Relaxed structures from a DFT study of atomic H adsorbed on Rh(111) precovered with 1.3 acac per nm²

They can include metastable forms and reference structures, such as a clean host or a free molecule. Learned potentials proposed many of the starting structures, and made any amorphous part.

A slab (C10H15O4Rh100), relaxed in rev-vdW-DF2 with the first 50 atoms held:
129
Lattice="13.4753 0 0 -6.7377 11.67 0 0 0 25" pbc="T T F"
Rh 0 1.556 6
Rh 2.695 1.556 6
Rh 5.39 1.556 6
Rh 8.085 1.556 6
Rh 10.78 1.556 6
Rh -1.347 3.89 6
Rh 1.348 3.89 6
Rh 4.043 3.89 6
Rh 6.738 3.89 6
Rh 9.433 3.89 6
Rh -2.695 6.224 6
Rh 0 6.224 6
Rh 2.695 6.224 6
Rh 5.39 6.224 6
Rh 8.085 6.224 6
Rh -4.043 8.558 6
Rh -1.347 8.558 6
Rh 1.348 8.558 6
Rh 4.043 8.558 6
Rh 6.738 8.558 6
Rh -5.39 10.892 6
Rh -2.695 10.892 6
Rh 0 10.892 6
Rh 2.695 10.892 6
Rh 5.39 10.892 6
Rh 1.348 0.778 8.2
Rh 4.043 0.778 8.2
Rh 6.738 0.778 8.2
Rh 9.433 0.778 8.2
Rh 12.128 0.778 8.2
Rh 0 3.112 8.2
Rh 2.695 3.112 8.2
Rh 5.39 3.112 8.2
Rh 8.085 3.112 8.2
Rh 10.78 3.112 8.2
Rh -1.347 5.446 8.2
Rh 1.348 5.446 8.2
Rh 4.043 5.446 8.2
Rh 6.738 5.446 8.2
Rh 9.433 5.446 8.2
Rh -2.695 7.78 8.2
Rh 0 7.78 8.2
Rh 2.695 7.78 8.2
Rh 5.39 7.78 8.2
Rh 8.085 7.78 8.2
Rh -4.043 10.114 8.2
Rh -1.347 10.114 8.2
Rh 1.348 10.114 8.2
Rh 4.043 10.114 8.2
Rh 6.738 10.114 8.2
Rh 4.044 2.339 10.349
Rh -1.353 6.996 10.348
Rh -4.043 11.666 10.349
Rh 8.084 0.002 10.355
Rh 10.789 0.009 10.389
Rh 1.342 2.334 10.351
Rh 6.741 2.339 10.351
Rh 9.437 2.34 10.37
Rh 12.11 2.32 10.366
Rh -0.004 4.663 10.352
Rh 2.693 4.677 10.354
Rh 5.4 4.677 10.356
Rh 8.108 4.668 10.42
Rh 10.782 4.66 10.357
Rh 1.319 6.989 10.407
Rh 4.041 7.005 10.362
Rh 6.75 7.003 10.378
Rh 9.429 6.975 10.396
Rh -2.699 9.329 10.355
Rh 0 9.336 10.354
Rh 2.702 9.337 10.361
Rh 5.41 9.319 10.39
Rh 8.088 9.326 10.357
Rh -6.723 11.652 10.388
Rh -1.376 11.657 10.398
Rh 8.055 1.546 12.513
Rh 0.011 1.577 12.514
Rh 2.705 1.613 12.512
Rh 5.388 1.577 12.525
Rh -1.318 3.874 12.543
Rh 1.368 3.896 12.514
Rh 4.052 3.903 12.526
Rh 6.718 3.879 12.526
Rh 5.369 6.211 12.519
Rh -2.672 6.295 12.535
Rh -4.029 8.569 12.535
Rh -1.32 8.604 12.505
Rh -0.003 10.903 12.528
Rh 2.684 10.896 12.529
Rh 5.395 10.889 12.522
Rh 10.788 1.547 12.601
Rh -0.024 6.229 12.61
Rh 2.685 6.2 12.554
Rh 8.094 6.225 12.583
Rh 1.335 8.595 12.556
Rh 4.056 8.579 12.552
Rh -2.714 10.919 12.607
Rh -5.387 10.976 12.557
Rh 9.448 3.877 12.691
Rh 6.747 8.565 12.716
H 2.688 7.776 13.53
O -1.474 5.915 14.262
O -4.181 10.591 14.259
C -1.687 4.56 14.493
C -4.374 9.234 14.495
O 10.527 1.859 14.608
C 10.33 4.265 14.634
O 7.886 6.518 14.61
C 7.648 8.917 14.659
C 9.801 2.943 14.815
C 7.139 7.587 14.828
H 9.732 5.084 15.059
H 7.059 9.723 15.118
H 7.957 1.893 15.216
H 0.309 4.208 15.239
H 5.317 6.493 15.201
H -2.362 8.909 15.214
C -0.731 3.965 15.503
C -3.396 8.664 15.499
C 8.535 2.746 15.611
H -0.851 2.875 15.554
H 7.908 3.648 15.611
C 5.877 7.348 15.617
H -3.499 7.575 15.569
H 5.226 8.231 15.639
H -0.946 4.397 16.498
H -3.597 9.113 16.489
H 8.816 2.5 16.65
H 6.162 7.082 16.651

A slab (C10H15O4Rh100), relaxed in rev-vdW-DF2 with the first 50 atoms held:
129
Lattice="13.4753 0 0 -6.7377 11.67 0 0 0 25" pbc="T T F"
Rh 0 1.556 6
Rh 2.695 1.556 6
Rh 5.39 1.556 6
Rh 8.085 1.556 6
Rh 10.78 1.556 6
Rh -1.347 3.89 6
Rh 1.348 3.89 6
Rh 4.043 3.89 6
Rh 6.738 3.89 6
Rh 9.433 3.89 6
Rh -2.695 6.224 6
Rh 0 6.224 6
Rh 2.695 6.224 6
Rh 5.39 6.224 6
Rh 8.085 6.224 6
Rh -4.043 8.558 6
Rh -1.347 8.558 6
Rh 1.348 8.558 6
Rh 4.043 8.558 6
Rh 6.738 8.558 6
Rh -5.39 10.892 6
Rh -2.695 10.892 6
Rh 0 10.892 6
Rh 2.695 10.892 6
Rh 5.39 10.892 6
Rh 1.348 0.778 8.2
Rh 4.043 0.778 8.2
Rh 6.738 0.778 8.2
Rh 9.433 0.778 8.2
Rh 12.128 0.778 8.2
Rh 0 3.112 8.2
Rh 2.695 3.112 8.2
Rh 5.39 3.112 8.2
Rh 8.085 3.112 8.2
Rh 10.78 3.112 8.2
Rh -1.347 5.446 8.2
Rh 1.348 5.446 8.2
Rh 4.043 5.446 8.2
Rh 6.738 5.446 8.2
Rh 9.433 5.446 8.2
Rh -2.695 7.78 8.2
Rh 0 7.78 8.2
Rh 2.695 7.78 8.2
Rh 5.39 7.78 8.2
Rh 8.085 7.78 8.2
Rh -4.043 10.114 8.2
Rh -1.347 10.114 8.2
Rh 1.348 10.114 8.2
Rh 4.043 10.114 8.2
Rh 6.738 10.114 8.2
Rh 8.086 4.664 10.35
Rh -4.039 7.005 10.35
Rh 4.037 11.664 10.346
Rh 2.695 0.003 10.355
Rh 5.403 0.001 10.377
Rh -1.348 2.337 10.352
Rh 1.353 2.335 10.353
Rh 4.066 2.319 10.39
Rh 6.74 2.325 10.357
Rh 9.428 2.327 10.353
Rh 0.001 4.671 10.362
Rh 2.702 4.68 10.392
Rh 5.405 4.651 10.389
Rh 10.754 4.655 10.399
Rh -1.343 7.006 10.35
Rh 1.35 7.007 10.374
Rh 4.025 6.988 10.366
Rh 6.732 7.001 10.35
Rh -5.391 9.343 10.353
Rh -2.684 9.344 10.356
Rh 0.023 9.335 10.42
Rh 2.696 9.328 10.358
Rh 5.386 9.331 10.352
Rh 1.343 11.643 10.395
Rh 6.708 11.659 10.398
Rh 0.013 1.561 12.525
Rh 2.687 1.557 12.527
Rh 8.098 1.566 12.532
Rh 10.813 1.601 12.505
Rh 4.049 3.883 12.524
Rh -0.03 6.241 12.542
Rh 5.403 6.246 12.514
Rh -2.706 6.252 12.521
Rh 8.093 6.282 12.512
Rh -1.367 8.549 12.525
Rh 4.077 8.547 12.541
Rh -4.036 8.574 12.527
Rh 6.764 8.566 12.514
Rh -5.397 10.895 12.528
Rh -2.727 10.886 12.518
Rh 2.722 10.965 12.532
Rh -1.375 3.883 12.566
Rh 1.364 3.863 12.558
Rh 9.414 3.915 12.604
Rh 6.741 3.971 12.557
Rh 2.715 6.223 12.603
Rh 0.008 10.894 12.582
Rh 5.38 10.906 12.61
Rh 5.397 1.562 12.725
Rh 1.368 8.552 12.693
H -0.01 4.637 13.513
O 7.953 3.59 14.258
O 3.936 10.594 14.257
C 7.764 2.232 14.493
C 3.723 9.24 14.489
O 2.455 6.541 14.614
C 2.265 8.947 14.63
O -0.188 11.185 14.608
C 6.311 1.915 14.662
C 5.802 0.584 14.83
C 1.738 7.626 14.831
H 5.725 2.721 15.124
H 1.67 9.768 15.053
H 9.781 1.906 15.199
H 5.719 8.888 15.236
H -2.755 11.161 15.215
H -0.102 6.592 15.291
C 8.747 1.662 15.49
C 4.678 8.647 15.501
C 4.547 0.343 15.63
H 8.644 0.572 15.561
H 4.558 7.557 15.557
H 3.898 1.228 15.662
C 0.488 7.447 15.655
H -0.133 8.353 15.653
H 8.553 2.11 16.482
H 4.464 9.084 16.494
H 4.842 0.074 16.66
H 0.792 7.222 16.693

A slab (C10H15O4Rh100), relaxed in rev-vdW-DF2 with the first 50 atoms held:
129
Lattice="13.4753 0 0 -6.7377 11.67 0 0 0 25" pbc="T T F"
Rh 0 1.556 6
Rh 2.695 1.556 6
Rh 5.39 1.556 6
Rh 8.085 1.556 6
Rh 10.78 1.556 6
Rh -1.347 3.89 6
Rh 1.348 3.89 6
Rh 4.043 3.89 6
Rh 6.738 3.89 6
Rh 9.433 3.89 6
Rh -2.695 6.224 6
Rh 0 6.224 6
Rh 2.695 6.224 6
Rh 5.39 6.224 6
Rh 8.085 6.224 6
Rh -4.043 8.558 6
Rh -1.347 8.558 6
Rh 1.348 8.558 6
Rh 4.043 8.558 6
Rh 6.738 8.558 6
Rh -5.39 10.892 6
Rh -2.695 10.892 6
Rh 0 10.892 6
Rh 2.695 10.892 6
Rh 5.39 10.892 6
Rh 1.348 0.778 8.2
Rh 4.043 0.778 8.2
Rh 6.738 0.778 8.2
Rh 9.433 0.778 8.2
Rh 12.128 0.778 8.2
Rh 0 3.112 8.2
Rh 2.695 3.112 8.2
Rh 5.39 3.112 8.2
Rh 8.085 3.112 8.2
Rh 10.78 3.112 8.2
Rh -1.347 5.446 8.2
Rh 1.348 5.446 8.2
Rh 4.043 5.446 8.2
Rh 6.738 5.446 8.2
Rh 9.433 5.446 8.2
Rh -2.695 7.78 8.2
Rh 0 7.78 8.2
Rh 2.695 7.78 8.2
Rh 5.39 7.78 8.2
Rh 8.085 7.78 8.2
Rh -4.043 10.114 8.2
Rh -1.347 10.114 8.2
Rh 1.348 10.114 8.2
Rh 4.043 10.114 8.2
Rh 6.738 10.114 8.2
Rh -2.697 9.337 10.35
Rh 2.697 9.344 10.347
Rh 5.397 -0.001 10.357
Rh 8.113 0.006 10.409
Rh 10.787 0.003 10.354
Rh -1.345 2.33 10.352
Rh 1.361 2.327 10.358
Rh 4.07 2.316 10.39
Rh 6.737 2.323 10.374
Rh 9.415 2.323 10.386
Rh 0 4.672 10.362
Rh 2.698 4.663 10.352
Rh 5.39 4.674 10.354
Rh 8.078 4.667 10.354
Rh 10.779 4.666 10.351
Rh -1.351 7.032 10.4
Rh 1.343 7.003 10.355
Rh 4.042 7.024 10.388
Rh 6.733 7.029 10.392
Rh 9.428 7 10.35
Rh 0.003 9.343 10.351
Rh 5.395 9.342 10.359
Rh 8.077 9.337 10.372
Rh -6.714 11.661 10.366
Rh -4.034 11.654 10.414
Rh -0.01 1.566 12.516
Rh 2.694 1.576 12.523
Rh 10.793 1.581 12.513
Rh 4.032 3.893 12.527
Rh 6.729 3.914 12.516
Rh 9.432 3.905 12.527
Rh -2.719 6.208 12.52
Rh 2.69 6.198 12.522
Rh 5.377 6.213 12.527
Rh 8.077 6.205 12.525
Rh -4.068 8.506 12.499
Rh 1.319 8.516 12.505
Rh 3.978 8.516 12.549
Rh -2.749 10.849 12.545
Rh 0.009 10.872 12.535
Rh 5.39 10.924 12.546
Rh 8.102 1.545 12.6
Rh -1.377 3.875 12.56
Rh 1.365 3.878 12.562
Rh -0.011 6.245 12.565
Rh -1.372 8.56 12.607
Rh -5.41 10.913 12.593
Rh 2.709 10.857 12.586
Rh 5.391 1.546 12.711
Rh 6.718 8.561 12.705
H -0.01 4.662 13.522
O 3.704 9.757 14.259
O -1.816 9.978 14.26
C 4.977 10.263 14.494
C -0.745 10.832 14.493
O 7.711 1.592 14.607
O -5.536 10.554 14.603
C 5.524 0.574 14.651
C 5.975 9.158 14.654
C 6.412 1.689 14.824
C 7.382 9.381 14.83
H 4.528 0.669 15.103
H 5.567 8.248 15.116
H 10.982 0.487 15.233
H 6.421 3.809 15.215
H -4.237 8.351 15.213
H 0.571 9.272 15.204
H 12.723 0.187 15.549
C 0.255 10.288 15.489
H 1.139 10.937 15.548
C 4.992 11.394 15.499
C 5.975 2.888 15.627
H 7.774 7.404 15.649
C 8.217 8.409 15.624
H 4.882 2.994 15.654
H -0.222 10.234 16.485
H 4.733 10.991 16.496
H 6.353 2.77 16.658
H 8.302 8.792 16.656

A slab (C10H15O4Rh100), relaxed in rev-vdW-DF2 with the first 50 atoms held:
129
Lattice="13.4753 0 0 -6.7377 11.67 0 0 0 25" pbc="T T F"
Rh 0 1.556 6
Rh 2.695 1.556 6
Rh 5.39 1.556 6
Rh 8.085 1.556 6
Rh 10.78 1.556 6
Rh -1.347 3.89 6
Rh 1.348 3.89 6
Rh 4.043 3.89 6
Rh 6.738 3.89 6
Rh 9.433 3.89 6
Rh -2.695 6.224 6
Rh 0 6.224 6
Rh 2.695 6.224 6
Rh 5.39 6.224 6
Rh 8.085 6.224 6
Rh -4.043 8.558 6
Rh -1.347 8.558 6
Rh 1.348 8.558 6
Rh 4.043 8.558 6
Rh 6.738 8.558 6
Rh -5.39 10.892 6
Rh -2.695 10.892 6
Rh 0 10.892 6
Rh 2.695 10.892 6
Rh 5.39 10.892 6
Rh 1.348 0.778 8.2
Rh 4.043 0.778 8.2
Rh 6.738 0.778 8.2
Rh 9.433 0.778 8.2
Rh 12.128 0.778 8.2
Rh 0 3.112 8.2
Rh 2.695 3.112 8.2
Rh 5.39 3.112 8.2
Rh 8.085 3.112 8.2
Rh 10.78 3.112 8.2
Rh -1.347 5.446 8.2
Rh 1.348 5.446 8.2
Rh 4.043 5.446 8.2
Rh 6.738 5.446 8.2
Rh 9.433 5.446 8.2
Rh -2.695 7.78 8.2
Rh 0 7.78 8.2
Rh 2.695 7.78 8.2
Rh 5.39 7.78 8.2
Rh 8.085 7.78 8.2
Rh -4.043 10.114 8.2
Rh -1.347 10.114 8.2
Rh 1.348 10.114 8.2
Rh 4.043 10.114 8.2
Rh 6.738 10.114 8.2
Rh 4.036 2.329 10.347
Rh -0.005 9.334 10.348
Rh 5.395 9.341 10.346
Rh 8.083 0.005 10.354
Rh 10.791 0.006 10.355
Rh -1.334 2.334 10.376
Rh 1.344 2.308 10.399
Rh 6.706 2.32 10.398
Rh 9.431 2.336 10.353
Rh -2.672 4.653 10.389
Rh 0.003 4.659 10.358
Rh 2.689 4.665 10.357
Rh 5.387 4.671 10.352
Rh 8.091 4.669 10.353
Rh -4.034 7.011 10.389
Rh -1.331 6.985 10.39
Rh 1.346 6.999 10.357
Rh 4.012 6.991 10.405
Rh 6.736 7.006 10.355
Rh -5.385 9.341 10.37
Rh -2.711 9.32 10.367
Rh 2.697 9.339 10.356
Rh -6.714 11.669 10.418
Rh -4.04 11.662 10.357
Rh -1.352 11.663 10.353
Rh 2.722 1.624 12.535
Rh 8.075 1.564 12.527
Rh 10.745 1.551 12.515
Rh 1.355 3.893 12.534
Rh 4.076 3.935 12.507
Rh 6.751 3.909 12.529
Rh 9.42 3.894 12.525
Rh -2.691 6.216 12.523
Rh 5.402 6.222 12.532
Rh 8.076 6.209 12.525
Rh 6.715 8.544 12.511
Rh -1.333 8.576 12.513
Rh 1.339 8.63 12.537
Rh 4.072 8.597 12.547
Rh -2.663 10.876 12.543
Rh 0.023 10.903 12.512
Rh 2.702 10.922 12.53
Rh 5.371 10.885 12.522
Rh 0.006 1.551 12.581
Rh 5.38 1.568 12.61
Rh 2.677 6.221 12.641
Rh -0.01 6.29 12.567
Rh -4.033 8.546 12.601
Rh -1.351 3.888 12.714
Rh -5.373 10.879 12.689
H 2.746 7.884 13.52
O 3.919 1.244 14.261
O 1.166 5.868 14.28
C 0.978 4.516 14.508
C -3.033 11.56 14.492
O -0.228 1.803 14.612
O -4.303 8.858 14.607
C -4.492 11.266 14.632
C -0.476 4.198 14.668
C -0.975 2.866 14.841
C -5.025 9.945 14.812
H 1.65 0.415 15.057
H -1.063 5.002 15.133
H 10.679 1.768 15.208
H 2.992 4.19 15.221
H 6.601 8.905 15.209
H -1.037 11.201 15.238
C 1.959 3.941 15.506
C -2.078 10.963 15.503
C 11.239 2.621 15.629
H 1.86 2.85 15.57
C 7.182 9.754 15.605
H -2.203 9.874 15.557
H 6.561 10.66 15.605
H 10.588 3.504 15.657
H 1.758 4.381 16.5
H -2.292 11.399 16.497
H 7.459 9.507 16.646
H 11.527 2.349 16.66
